Relaxed structures from a DFT study of an adlayer of CH on Co(0001)

They can include metastable forms and reference structures, such as a clean host or a free molecule. Learned potentials proposed many of the starting structures, and made any amorphous part.

A slab (C12Co64H12, net moment 83 μB), relaxed in rev-vdW-DF2 with the first 32 atoms held:
88
Lattice="9.913 0 0 -4.9565 8.5849 0 0 0 22.5" pbc="T T F"
Co 0 1.431 6
Co 2.478 1.431 6
Co 4.957 1.431 6
Co 7.435 1.431 6
Co -1.239 3.577 6
Co 1.239 3.577 6
Co 3.717 3.577 6
Co 6.196 3.577 6
Co -2.478 5.723 6
Co 0 5.723 6
Co 2.478 5.723 6
Co 4.957 5.723 6
Co -3.717 7.87 6
Co -1.239 7.87 6
Co 1.239 7.87 6
Co 3.717 7.87 6
Co 1.239 0.715 8.001
Co 3.717 0.715 8.001
Co 6.196 0.715 8.001
Co 8.674 0.715 8.001
Co 0 2.862 8.001
Co 2.478 2.862 8.001
Co 4.957 2.862 8.001
Co 7.435 2.862 8.001
Co -1.239 5.008 8.001
Co 1.239 5.008 8.001
Co 3.717 5.008 8.001
Co 6.196 5.008 8.001
Co -2.478 7.154 8.001
Co 0 7.154 8.001
Co 2.478 7.154 8.001
Co 4.957 7.154 8.001
Co -0.005 1.426 9.955
Co 2.474 1.434 10
Co 4.955 1.431 10.011
Co 7.445 1.432 9.991
Co -1.253 3.567 10.002
Co 1.241 3.571 10
Co 3.719 3.578 10.018
Co 6.202 3.585 9.991
Co -2.483 5.719 9.955
Co -0.004 5.727 10
Co 2.477 5.723 10.011
Co 4.967 5.724 9.991
Co -3.732 7.86 10.002
Co -1.237 7.864 10
Co 1.241 7.87 10.018
Co 3.724 7.878 9.991
Co 1.26 0.712 12.003
Co 0.008 2.882 12.003
Co -1.218 5.005 12.003
Co -2.47 7.175 12.003
Co 6.176 0.708 12.053
Co 8.7 0.734 12.14
Co 4.939 2.849 12.056
Co 7.406 2.847 12.056
Co 2.535 2.896 12.1
Co 3.697 5 12.053
Co 6.222 5.026 12.14
Co 2.461 7.142 12.056
Co 4.928 7.14 12.056
Co 0.057 7.188 12.1
Co 3.691 0.7 12.202
Co 1.213 4.993 12.202
C 7.379 1.428 13.247
C 0.142 1.513 13.217
C 6.165 3.534 13.249
C 4.9 5.72 13.247
C -2.336 5.806 13.217
C 3.687 7.827 13.249
C 5.028 0.016 13.306
C 3.764 2.201 13.307
C -0.156 4.203 13.261
C 2.55 4.308 13.306
C 1.286 6.493 13.307
C -2.635 8.496 13.261
H 7.338 1.429 14.348
H 0.167 1.529 14.318
H 6.146 3.499 14.349
H 4.859 5.721 14.348
H -2.312 5.822 14.318
H 3.668 7.792 14.349
H 5.088 0.023 14.405
H 3.8 2.249 14.406
H -0.209 4.17 14.361
H 2.609 4.316 14.405
H 1.322 6.541 14.406
H -2.687 8.463 14.361

A slab (C12Co64H12, net moment 82.7 μB), relaxed in rev-vdW-DF2 with the first 32 atoms held:
88
Lattice="9.913 0 0 -4.9565 8.5849 0 0 0 22.5" pbc="T T F"
Co 0 1.431 6
Co 2.478 1.431 6
Co 4.957 1.431 6
Co 7.435 1.431 6
Co -1.239 3.577 6
Co 1.239 3.577 6
Co 3.717 3.577 6
Co 6.196 3.577 6
Co -2.478 5.723 6
Co 0 5.723 6
Co 2.478 5.723 6
Co 4.957 5.723 6
Co -3.717 7.87 6
Co -1.239 7.87 6
Co 1.239 7.87 6
Co 3.717 7.87 6
Co 1.239 0.715 8.001
Co 3.717 0.715 8.001
Co 6.196 0.715 8.001
Co 8.674 0.715 8.001
Co 0 2.862 8.001
Co 2.478 2.862 8.001
Co 4.957 2.862 8.001
Co 7.435 2.862 8.001
Co -1.239 5.008 8.001
Co 1.239 5.008 8.001
Co 3.717 5.008 8.001
Co 6.196 5.008 8.001
Co -2.478 7.154 8.001
Co 0 7.154 8.001
Co 2.478 7.154 8.001
Co 4.957 7.154 8.001
Co -0.009 1.431 9.973
Co 2.477 1.432 9.989
Co 4.958 1.431 10.003
Co 7.451 1.443 10.007
Co -1.244 3.573 10.003
Co 1.235 3.571 9.976
Co 3.723 3.574 10.014
Co 6.213 3.586 10.007
Co -2.482 5.713 9.974
Co -0.007 5.722 9.977
Co 2.48 5.725 10.019
Co 4.964 5.721 9.989
Co -3.736 7.857 10.001
Co -1.238 7.868 9.991
Co 1.24 7.876 10.016
Co 3.72 7.877 9.988
Co 1.27 0.703 11.995
Co 6.173 0.712 12.046
Co 4.941 2.843 12.045
Co 0.038 2.868 12.013
Co -1.216 5.04 12.014
Co -2.472 7.188 11.996
Co 8.7 0.71 12.145
Co 2.515 2.891 12.074
Co 1.259 5.019 12.067
Co 3.688 4.984 12.067
Co 6.202 5.037 12.147
Co 2.445 7.142 12.07
Co 4.913 7.13 12.06
Co 0.045 7.172 12.076
Co 3.7 0.705 12.193
Co 7.452 2.874 12.152
C 0.163 1.475 13.216
C -1.082 3.669 13.22
C -2.361 5.843 13.218
C 7.368 1.383 13.267
C 3.751 2.213 13.289
C 6.118 3.545 13.267
C 2.456 4.293 13.275
C 4.879 5.717 13.26
C 1.229 6.418 13.276
C 3.675 7.809 13.261
C -2.62 8.505 13.258
C 0.075 8.582 13.29
H 0.173 1.482 14.318
H -1.087 3.666 14.322
H -2.349 5.849 14.32
H 7.333 1.355 14.368
H 3.772 2.268 14.389
H 6.075 3.527 14.367
H 2.488 4.32 14.375
H 4.836 5.72 14.361
H 1.27 6.432 14.376
H 3.657 7.772 14.362
H -2.667 8.476 14.358
H 0.133 8.573 14.389

A slab (C12Co64H12, net moment 84.6 μB), relaxed in rev-vdW-DF2 with the first 32 atoms held:
88
Lattice="9.913 0 0 -4.9565 8.5849 0 0 0 22.5" pbc="T T F"
Co 0 1.431 6
Co 2.478 1.431 6
Co 4.957 1.431 6
Co 7.435 1.431 6
Co -1.239 3.577 6
Co 1.239 3.577 6
Co 3.717 3.577 6
Co 6.196 3.577 6
Co -2.478 5.723 6
Co 0 5.723 6
Co 2.478 5.723 6
Co 4.957 5.723 6
Co -3.717 7.87 6
Co -1.239 7.87 6
Co 1.239 7.87 6
Co 3.717 7.87 6
Co 1.239 0.715 8.001
Co 3.717 0.715 8.001
Co 6.196 0.715 8.001
Co 8.674 0.715 8.001
Co 0 2.862 8.001
Co 2.478 2.862 8.001
Co 4.957 2.862 8.001
Co 7.435 2.862 8.001
Co -1.239 5.008 8.001
Co 1.239 5.008 8.001
Co 3.717 5.008 8.001
Co 6.196 5.008 8.001
Co -2.478 7.154 8.001
Co 0 7.154 8.001
Co 2.478 7.154 8.001
Co 4.957 7.154 8.001
Co -0.007 1.438 10.028
Co 2.46 1.42 9.995
Co 4.964 1.436 9.985
Co 7.442 1.437 10.034
Co -1.237 3.567 10.027
Co 1.235 3.574 9.95
Co 3.724 3.583 9.985
Co 6.212 3.589 10.007
Co -2.486 5.73 10.028
Co -0.018 5.713 9.995
Co 2.486 5.729 9.985
Co 4.964 5.73 10.034
Co -3.715 7.86 10.027
Co -1.244 7.867 9.95
Co 1.246 7.875 9.985
Co 3.734 7.881 10.007
Co 1.242 0.72 12.039
Co 6.159 0.694 11.984
Co 3.744 0.765 12.005
Co 4.915 2.838 12.032
Co 2.533 2.859 12.006
Co -1.236 5.012 12.039
Co 3.68 4.987 11.984
Co 1.266 5.058 12.005
Co 2.436 7.13 12.032
Co 0.054 7.151 12.006
Co 0.074 2.909 12.139
Co -2.404 7.201 12.14
Co 8.663 0.714 12.165
Co 7.426 2.856 12.164
Co 6.185 5.007 12.165
Co 4.947 7.149 12.164
C 7.302 1.356 13.248
C 3.701 2.137 13.246
C 1.445 3.696 13.218
C 4.824 5.649 13.248
C 1.223 6.43 13.246
C -1.033 7.989 13.218
C 0.08 1.446 13.269
C 6.078 3.51 13.277
C -1.189 3.641 13.268
C -2.398 5.739 13.269
C 3.6 7.803 13.277
C -3.667 7.933 13.268
H 7.149 1.268 14.336
H 3.692 2.13 14.347
H 1.478 3.717 14.319
H 4.671 5.56 14.336
H 1.214 6.422 14.347
H -1 8.009 14.32
H 0.096 1.426 14.37
H 6.026 3.481 14.376
H -1.201 3.664 14.369
H -2.383 5.719 14.37
H 3.547 7.773 14.376
H -3.679 7.956 14.369

A slab (C14Co64H14, net moment 84.2 μB), relaxed in rev-vdW-DF2 with the first 32 atoms held:
92
Lattice="9.913 0 0 -4.9565 8.5849 0 0 0 22.5" pbc="T T F"
Co 0 1.431 6
Co 2.478 1.431 6
Co 4.957 1.431 6
Co 7.435 1.431 6
Co -1.239 3.577 6
Co 1.239 3.577 6
Co 3.717 3.577 6
Co 6.196 3.577 6
Co -2.478 5.723 6
Co 0 5.723 6
Co 2.478 5.723 6
Co 4.957 5.723 6
Co -3.717 7.87 6
Co -1.239 7.87 6
Co 1.239 7.87 6
Co 3.717 7.87 6
Co 1.239 0.715 8.001
Co 3.717 0.715 8.001
Co 6.196 0.715 8.001
Co 8.674 0.715 8.001
Co 0 2.862 8.001
Co 2.478 2.862 8.001
Co 4.957 2.862 8.001
Co 7.435 2.862 8.001
Co -1.239 5.008 8.001
Co 1.239 5.008 8.001
Co 3.717 5.008 8.001
Co 6.196 5.008 8.001
Co -2.478 7.154 8.001
Co 0 7.154 8.001
Co 2.478 7.154 8.001
Co 4.957 7.154 8.001
Co 0.009 1.436 9.975
Co 2.477 1.436 10.031
Co 4.947 1.437 9.975
Co 7.435 1.446 9.983
Co -1.231 3.583 10.003
Co 1.242 3.575 10.03
Co 3.713 3.575 10.031
Co 6.186 3.584 10.004
Co -2.481 5.725 10.038
Co -0.001 5.713 10.003
Co 2.478 5.713 9.975
Co 4.955 5.714 10.004
Co -3.71 7.875 10.004
Co -1.25 7.874 10.004
Co 1.226 7.862 9.983
Co 3.729 7.863 9.983
Co 6.248 0.685 11.996
Co 8.618 0.683 11.995
Co 7.432 2.853 12.008
Co 0.006 7.161 12.008
Co 2.478 7.218 11.995
Co 4.947 7.159 12.008
Co 1.2 0.71 12.104
Co 3.752 0.711 12.102
Co -0.027 2.832 12.103
Co 4.978 2.834 12.102
Co 2.476 2.863 12.117
Co -1.229 5.002 12.135
Co 1.251 5.045 12.102
Co 3.703 5.044 12.104
Co 6.183 5.002 12.139
Co -2.48 7.168 12.138
C 7.433 0.001 13.235
C -0.136 1.353 13.231
C 5.089 1.354 13.231
C 2.477 5.88 13.231
C 2.476 1.41 13.253
C -1.293 3.513 13.251
C 6.246 3.511 13.253
C 1.217 3.59 13.252
C 3.735 3.59 13.253
C -2.479 5.723 13.294
C 0.029 5.802 13.251
C 4.924 5.802 13.254
C -3.802 7.857 13.254
C -1.157 7.859 13.253
H 7.433 0.001 14.337
H -0.179 1.331 14.331
H 5.127 1.332 14.331
H 2.475 5.928 14.331
H 2.476 1.394 14.354
H -1.317 3.498 14.351
H 6.269 3.494 14.353
H 1.2 3.599 14.353
H 3.749 3.598 14.354
H -2.477 5.723 14.394
H 0.029 5.83 14.351
H 4.921 5.832 14.354
H -3.829 7.845 14.354
H -1.132 7.846 14.353

A slab (C14Co64H14, net moment 84.6 μB), relaxed in rev-vdW-DF2 with the first 32 atoms held:
92
Lattice="9.913 0 0 -4.9565 8.5849 0 0 0 22.5" pbc="T T F"
Co 0 1.431 6
Co 2.478 1.431 6
Co 4.957 1.431 6
Co 7.435 1.431 6
Co -1.239 3.577 6
Co 1.239 3.577 6
Co 3.717 3.577 6
Co 6.196 3.577 6
Co -2.478 5.723 6
Co 0 5.723 6
Co 2.478 5.723 6
Co 4.957 5.723 6
Co -3.717 7.87 6
Co -1.239 7.87 6
Co 1.239 7.87 6
Co 3.717 7.87 6
Co 1.239 0.715 8.001
Co 3.717 0.715 8.001
Co 6.196 0.715 8.001
Co 8.674 0.715 8.001
Co 0 2.862 8.001
Co 2.478 2.862 8.001
Co 4.957 2.862 8.001
Co 7.435 2.862 8.001
Co -1.239 5.008 8.001
Co 1.239 5.008 8.001
Co 3.717 5.008 8.001
Co 6.196 5.008 8.001
Co -2.478 7.154 8.001
Co 0 7.154 8.001
Co 2.478 7.154 8.001
Co 4.957 7.154 8.001
Co -0.002 1.432 10.031
Co 2.477 1.438 10.001
Co 4.96 1.437 9.996
Co 7.437 1.433 10.025
Co -1.24 3.576 10.031
Co 1.237 3.578 10.034
Co 3.71 3.57 10.005
Co 6.202 3.573 9.999
Co -2.478 5.715 9.975
Co 0.004 5.719 10.001
Co 2.468 5.721 10.006
Co 4.954 5.723 9.991
Co -3.724 7.874 9.975
Co -1.237 7.872 9.987
Co 1.245 7.868 9.995
Co 3.716 7.879 10.001
Co 3.717 0.684 12.004
Co 3.745 5.025 12.017
Co 6.175 5.039 12.01
Co 4.97 7.12 12.014
Co -2.469 7.161 11.977
Co -0.027 7.171 12.002
Co 1.259 0.682 12.098
Co 6.18 0.707 12.087
Co 8.678 0.694 12.125
Co 0.003 2.864 12.13
Co 2.492 2.854 12.137
Co 4.953 2.872 12.093
Co 7.418 2.878 12.124
Co -1.258 5.045 12.101
Co 1.239 5.027 12.138
Co 2.483 7.149 12.093
C 2.537 1.353 13.246
C 4.901 1.384 13.224
C 6.156 3.675 13.241
C -2.549 5.797 13.211
C -0.039 5.816 13.248
C -3.69 7.773 13.21
C 1.169 7.846 13.225
C 3.779 7.787 13.243
C 0.02 1.409 13.271
C 7.421 1.425 13.263
C -1.249 3.607 13.271
C 1.25 3.585 13.293
C 3.75 3.654 13.251
C 2.561 5.715 13.251
H 2.555 1.336 14.346
H 4.883 1.393 14.325
H 6.155 3.709 14.341
H -2.568 5.799 14.311
H -0.045 5.843 14.348
H -3.696 7.759 14.311
H 1.166 7.828 14.325
H 3.807 7.773 14.343
H 0.037 1.402 14.372
H 7.402 1.415 14.364
H -1.247 3.626 14.372
H 1.248 3.583 14.394
H 3.757 3.681 14.351
H 2.588 5.709 14.351

A slab (C14Co64H14, net moment 85.6 μB), relaxed in rev-vdW-DF2 with the first 32 atoms held:
92
Lattice="9.913 0 0 -4.9565 8.5849 0 0 0 22.5" pbc="T T F"
Co 0 1.431 6
Co 2.478 1.431 6
Co 4.957 1.431 6
Co 7.435 1.431 6
Co -1.239 3.577 6
Co 1.239 3.577 6
Co 3.717 3.577 6
Co 6.196 3.577 6
Co -2.478 5.723 6
Co 0 5.723 6
Co 2.478 5.723 6
Co 4.957 5.723 6
Co -3.717 7.87 6
Co -1.239 7.87 6
Co 1.239 7.87 6
Co 3.717 7.87 6
Co 1.239 0.715 8.001
Co 3.717 0.715 8.001
Co 6.196 0.715 8.001
Co 8.674 0.715 8.001
Co 0 2.862 8.001
Co 2.478 2.862 8.001
Co 4.957 2.862 8.001
Co 7.435 2.862 8.001
Co -1.239 5.008 8.001
Co 1.239 5.008 8.001
Co 3.717 5.008 8.001
Co 6.196 5.008 8.001
Co -2.478 7.154 8.001
Co 0 7.154 8.001
Co 2.478 7.154 8.001
Co 4.957 7.154 8.001
Co -0.002 1.442 9.998
Co 2.484 1.443 10.011
Co 4.954 1.426 10.027
Co 7.429 1.426 10.019
Co -1.232 3.569 9.997
Co 1.243 3.579 10.037
Co 3.722 3.581 10.037
Co 6.19 3.563 9.99
Co -2.463 5.716 9.966
Co 0.014 5.721 10.011
Co 2.485 5.726 10.037
Co 4.948 5.717 9.981
Co -3.717 7.886 9.965
Co -1.241 7.868 10.004
Co 1.232 7.868 10.028
Co 3.703 7.871 9.989
Co -2.548 7.114 11.938
Co 1.235 0.683 12.003
Co -1.269 5.019 12.003
Co 6.239 5.037 11.973
Co 5.005 7.176 11.971
Co 3.681 0.678 12.111
Co 6.183 0.708 12.117
Co 8.692 0.709 12.082
Co -0.003 2.86 12.132
Co 2.488 2.855 12.145
Co 4.968 2.87 12.126
Co 7.438 2.879 12.082
Co 1.239 5.019 12.144
Co -0.05 7.14 12.111
Co 2.492 7.159 12.125
Co 3.778 5.042 12.151
C 0.054 1.369 13.242
C 7.447 1.437 13.242
C -1.266 3.654 13.242
C 6.234 3.683 13.222
C 5.172 5.846 13.214
C -1.415 7.768 13.208
C 3.829 7.848 13.222
C 2.413 1.357 13.254
C 4.927 1.417 13.268
C 1.238 3.576 13.301
C 3.739 3.597 13.3
C -0.095 5.702 13.255
C 2.507 5.731 13.299
C 1.213 7.85 13.268
H 0.069 1.35 14.342
H 7.464 1.448 14.343
H -1.275 3.676 14.342
H 6.235 3.73 14.321
H 5.188 5.855 14.314
H -1.532 7.701 14.302
H 3.871 7.825 14.321
H 2.383 1.339 14.354
H 4.914 1.41 14.37
H 1.231 3.573 14.402
H 3.739 3.586 14.401
H -0.126 5.684 14.355
H 2.497 5.738 14.4
H 1.202 7.842 14.369

A slab (C14Co64H14, net moment 83.3 μB), relaxed in rev-vdW-DF2 with the first 32 atoms held:
92
Lattice="9.913 0 0 -4.9565 8.5849 0 0 0 22.5" pbc="T T F"
Co 0 1.431 6
Co 2.478 1.431 6
Co 4.957 1.431 6
Co 7.435 1.431 6
Co -1.239 3.577 6
Co 1.239 3.577 6
Co 3.717 3.577 6
Co 6.196 3.577 6
Co -2.478 5.723 6
Co 0 5.723 6
Co 2.478 5.723 6
Co 4.957 5.723 6
Co -3.717 7.87 6
Co -1.239 7.87 6
Co 1.239 7.87 6
Co 3.717 7.87 6
Co 1.239 0.715 8.001
Co 3.717 0.715 8.001
Co 6.196 0.715 8.001
Co 8.674 0.715 8.001
Co 0 2.862 8.001
Co 2.478 2.862 8.001
Co 4.957 2.862 8.001
Co 7.435 2.862 8.001
Co -1.239 5.008 8.001
Co 1.239 5.008 8.001
Co 3.717 5.008 8.001
Co 6.196 5.008 8.001
Co -2.478 7.154 8.001
Co 0 7.154 8.001
Co 2.478 7.154 8.001
Co 4.957 7.154 8.001
Co 2.479 5.723 9.903
Co -0.005 1.434 10.008
Co 2.478 1.424 10.02
Co 4.961 1.434 10.009
Co 7.434 1.432 10.005
Co -1.241 3.577 10.005
Co 1.241 3.577 9.982
Co 3.715 3.576 9.981
Co 6.197 3.576 10.005
Co -2.479 5.718 10.009
Co 0 5.726 9.982
Co 4.956 5.725 9.981
Co -3.712 7.873 10.02
Co -1.246 7.873 10.021
Co 1.237 7.869 9.982
Co 3.718 7.868 9.982
Co 2.475 2.83 12.033
Co 1.256 5.024 11.974
Co 3.692 5.022 11.975
Co 2.472 7.131 11.974
Co -0.032 7.173 12.034
Co 4.982 7.173 12.034
Co 6.203 0.685 12.141
Co 8.657 0.684 12.14
Co 0.019 2.892 12.14
Co 4.933 2.89 12.141
Co 7.432 2.863 12.147
Co -1.21 5.016 12.141
Co 6.159 5.015 12.141
Co 1.226 0.723 12.184
Co 3.722 0.723 12.187
Co -2.482 7.146 12.187
C 2.475 5.725 13.173
C 2.472 0.004 13.348
C -1.226 2.139 13.291
C 6.177 2.139 13.292
C 1.285 2.221 13.296
C 3.663 2.222 13.298
C -2.481 4.313 13.292
C 0.153 4.386 13.258
C 4.795 4.385 13.259
C -1.156 6.449 13.298
C 6.103 6.448 13.298
C 2.474 8.406 13.258
C 0.033 8.508 13.298
C 4.915 8.508 13.296
H 2.473 5.726 14.276
H 2.471 0.004 14.448
H -1.214 2.132 14.392
H 6.167 2.133 14.393
H 1.313 2.24 14.396
H 3.636 2.243 14.398
H -2.481 4.324 14.393
H 0.213 4.419 14.357
H 4.738 4.419 14.358
H -1.122 6.462 14.398
H 6.071 6.461 14.398
H 2.475 8.337 14.357
H 0.038 8.473 14.398
H 4.912 8.474 14.396

A slab (C16Co64H16, net moment 86.6 μB), relaxed in rev-vdW-DF2 with the first 32 atoms held:
96
Lattice="9.913 0 0 -4.9565 8.5849 0 0 0 22.5" pbc="T T F"
Co 0 1.431 6
Co 2.478 1.431 6
Co 4.957 1.431 6
Co 7.435 1.431 6
Co -1.239 3.577 6
Co 1.239 3.577 6
Co 3.717 3.577 6
Co 6.196 3.577 6
Co -2.478 5.723 6
Co 0 5.723 6
Co 2.478 5.723 6
Co 4.957 5.723 6
Co -3.717 7.87 6
Co -1.239 7.87 6
Co 1.239 7.87 6
Co 3.717 7.87 6
Co 1.239 0.715 8.001
Co 3.717 0.715 8.001
Co 6.196 0.715 8.001
Co 8.674 0.715 8.001
Co 0 2.862 8.001
Co 2.478 2.862 8.001
Co 4.957 2.862 8.001
Co 7.435 2.862 8.001
Co -1.239 5.008 8.001
Co 1.239 5.008 8.001
Co 3.717 5.008 8.001
Co 6.196 5.008 8.001
Co -2.478 7.154 8.001
Co 0 7.154 8.001
Co 2.478 7.154 8.001
Co 4.957 7.154 8.001
Co 0.001 1.429 10.008
Co 2.479 1.429 10.008
Co 4.957 1.429 10.008
Co 7.435 1.429 10.008
Co -1.238 3.575 10.008
Co 1.24 3.575 10.008
Co 3.718 3.575 10.008
Co 6.196 3.576 10.008
Co -2.478 5.721 10.008
Co 0.001 5.721 10.008
Co 2.479 5.721 10.008
Co 4.957 5.722 10.008
Co -3.716 7.868 10.008
Co -1.238 7.868 10.008
Co 1.24 7.868 10.008
Co 3.718 7.868 10.008
Co 1.238 0.715 12.085
Co 3.716 0.715 12.085
Co 6.194 0.715 12.085
Co 8.672 0.715 12.085
Co -0.002 2.861 12.085
Co 2.477 2.861 12.085
Co 4.955 2.861 12.085
Co 7.433 2.861 12.085
Co -1.241 5.007 12.085
Co 1.238 5.007 12.085
Co 3.716 5.007 12.085
Co 6.194 5.007 12.085
Co -2.48 7.154 12.085
Co -0.001 7.153 12.085
Co 2.477 7.153 12.085
Co 4.955 7.154 12.085
C -0.002 1.431 13.247
C 2.476 1.431 13.247
C 4.954 1.431 13.247
C 7.433 1.431 13.247
C -1.241 3.577 13.247
C 1.237 3.577 13.247
C 3.716 3.577 13.247
C 6.194 3.576 13.247
C -2.48 5.723 13.247
C -0.002 5.723 13.247
C 2.476 5.723 13.247
C 4.954 5.723 13.247
C -3.72 7.869 13.247
C -1.241 7.87 13.247
C 1.237 7.869 13.247
C 3.715 7.87 13.247
H -0.002 1.431 14.347
H 2.475 1.431 14.347
H 4.954 1.43 14.348
H 7.432 1.43 14.347
H -1.242 3.577 14.347
H 1.237 3.576 14.348
H 3.715 3.576 14.347
H 6.193 3.577 14.348
H -2.481 5.723 14.348
H -0.002 5.723 14.348
H 2.475 5.723 14.348
H 4.954 5.723 14.348
H -3.72 7.869 14.347
H -1.242 7.869 14.348
H 1.236 7.87 14.347
H 3.715 7.869 14.348

A slab (C16Co64H16, net moment 85.9 μB), relaxed in rev-vdW-DF2 with the first 32 atoms held:
96
Lattice="9.913 0 0 -4.9565 8.5849 0 0 0 22.5" pbc="T T F"
Co 0 1.431 6
Co 2.478 1.431 6
Co 4.957 1.431 6
Co 7.435 1.431 6
Co -1.239 3.577 6
Co 1.239 3.577 6
Co 3.717 3.577 6
Co 6.196 3.577 6
Co -2.478 5.723 6
Co 0 5.723 6
Co 2.478 5.723 6
Co 4.957 5.723 6
Co -3.717 7.87 6
Co -1.239 7.87 6
Co 1.239 7.87 6
Co 3.717 7.87 6
Co 1.239 0.715 8.001
Co 3.717 0.715 8.001
Co 6.196 0.715 8.001
Co 8.674 0.715 8.001
Co 0 2.862 8.001
Co 2.478 2.862 8.001
Co 4.957 2.862 8.001
Co 7.435 2.862 8.001
Co -1.239 5.008 8.001
Co 1.239 5.008 8.001
Co 3.717 5.008 8.001
Co 6.196 5.008 8.001
Co -2.478 7.154 8.001
Co 0 7.154 8.001
Co 2.478 7.154 8.001
Co 4.957 7.154 8.001
Co 0 1.431 9.992
Co 2.478 1.431 9.992
Co 4.957 1.431 9.992
Co 7.435 1.431 9.992
Co -1.239 3.577 9.992
Co 1.239 3.577 9.992
Co 3.718 3.577 9.992
Co 6.196 3.577 9.992
Co -2.478 5.723 9.992
Co 0 5.723 9.992
Co 2.478 5.723 9.992
Co 4.957 5.723 9.992
Co -3.717 7.869 9.992
Co -1.239 7.869 9.992
Co 1.239 7.869 9.992
Co 3.717 7.869 9.992
Co 1.239 0.719 12.115
Co 3.717 0.719 12.115
Co 6.195 0.719 12.115
Co 8.674 0.718 12.115
Co -0.001 2.865 12.115
Co 2.478 2.865 12.115
Co 4.956 2.865 12.116
Co 7.434 2.865 12.116
Co -1.24 5.011 12.115
Co 1.238 5.011 12.115
Co 3.717 5.011 12.115
Co 6.195 5.011 12.115
Co -2.479 7.157 12.115
Co -0.001 7.157 12.115
Co 2.477 7.158 12.115
Co 4.956 7.157 12.115
C 0 0.003 13.279
C 2.478 0.002 13.279
C 4.957 0.003 13.279
C 7.434 0.003 13.279
C -1.239 2.149 13.279
C 1.239 2.15 13.279
C 3.716 2.15 13.279
C 6.196 2.149 13.279
C -2.479 4.295 13.279
C -0.001 4.295 13.279
C 2.478 4.295 13.279
C 4.957 4.296 13.279
C -3.717 6.442 13.279
C -1.24 6.442 13.279
C 1.239 6.442 13.279
C 3.717 6.442 13.279
H 0.001 0.003 14.38
H 2.479 0.003 14.38
H 4.956 0.002 14.38
H 7.435 0.002 14.38
H -1.239 2.149 14.38
H 1.239 2.148 14.38
H 3.718 2.148 14.38
H 6.196 2.15 14.38
H -2.478 4.295 14.38
H 0 4.295 14.38
H 2.478 4.295 14.38
H 4.957 4.294 14.38
H -3.717 6.441 14.38
H -1.239 6.441 14.38
H 1.239 6.441 14.38
H 3.718 6.441 14.38
